Relaxed crystal structures

UV2O6 (P-31m), relaxed in r2SCAN+rVV10:
{"group": "P-31m", "cell": {"a": 4.97, "c": 4.784}, "sites": [["U", "1a", 0, 0, 0], ["V", "2d", "1/3", "2/3", 0.5], ["O", "6k", 0.3497, 0, 0.2729]]}

V2WO6 (P-31m), relaxed in r2SCAN+rVV10:
{"group": "P-31m", "cell": {"a": 4.861, "c": 4.423}, "sites": [["W", "1a", 0, 0, 0], ["V", "2d", "1/3", "2/3", 0.5], ["O", "6k", 0.3245, 0, 0.2519]]}

MnU2O6 (Immm), relaxed in r2SCAN+rVV10:
{"group": "Immm", "cell": {"a": 3.972, "b": 10.595, "c": 5.241}, "sites": [["Mn", "2a", 0, 0, 0], ["U", "4g", 0, 0.3331, 0], ["O", "4j", 0.5, 0, 0.2581], ["O", "8l", 0, 0.1714, 0.2542]]}

UZr2O6 (Pmmn), relaxed in r2SCAN+rVV10:
{"group": "Pmmn", "origin": 1, "cell": {"a": 3.7, "b": 11.01, "c": 5.285}, "sites": [["U", "2a", 0, 0, 0.2587], ["Zr", "4e", 0, 0.3328, 0.2464], ["O", "2b", 0, 0.5, 0.0302], ["O", "2b", 0, 0.5, 0.5018], ["O", "4e", 0, 0.1726, 0.0391], ["O", "4e", 0, 0.1743, 0.5545]]}

MnPa2O6 (Immm), relaxed in r2SCAN+rVV10:
{"group": "Immm", "cell": {"a": 3.797, "b": 11.163, "c": 5.276}, "sites": [["Mn", "2a", 0, 0, 0], ["Pa", "4g", 0, 0.3377, 0], ["O", "4j", 0.5, 0, 0.258], ["O", "8l", 0, 0.1706, 0.2546]]}

Pa2VO6 (P42/mnm), relaxed in r2SCAN+rVV10:
{"group": "P4_2/mnm", "cell": {"a": 4.975, "c": 10.216}, "sites": [["V", "2a", 0, 0, 0], ["Pa", "4e", 0, 0, 0.3317], ["O", "4f", 0.3074, 0.3074, 0], ["O", "8j", 0.3085, 0.3085, 0.3378]]}

Pa2VO6 (C2/m), relaxed in r2SCAN+rVV10:
{"group": "I2/m", "cell": {"a": 3.839, "b": 11.005, "c": 5.229, "beta": 92.84}, "sites": [["V", "2a", 0, 0, 0], ["Pa", "4g", 0, 0.3378, 0], ["O", "4i", 0.4652, 0, 0.2522], ["O", "8j", 0.9886, 0.1661, 0.2499]]}

Pa2VO6 (C2/m), relaxed in r2SCAN:
{"group": "I2/m", "cell": {"a": 3.859, "b": 11.01, "c": 5.252, "beta": 93.06}, "sites": [["V", "2a", 0, 0, 0], ["Pa", "4g", 0, 0.3376, 0], ["O", "4i", 0.4637, 0, 0.254], ["O", "8j", 0.9887, 0.1666, 0.2505]]}

Pa2VO6 (C2/c), relaxed in r2SCAN+rVV10:
{"group": "C2/c", "cell": {"a": 15.598, "b": 5.345, "c": 5.348, "beta": 95.98}, "sites": [["Pa", "8f", 0.1575, 0.2418, 0.217], ["V", "4e", 0, 0.6708, 0.25], ["O", "8f", 0.0797, 0.4397, 0.4831], ["O", "8f", 0.0897, 0.073, 0.8772], ["O", "8f", 0.2477, 0.498, 0.4833]]}
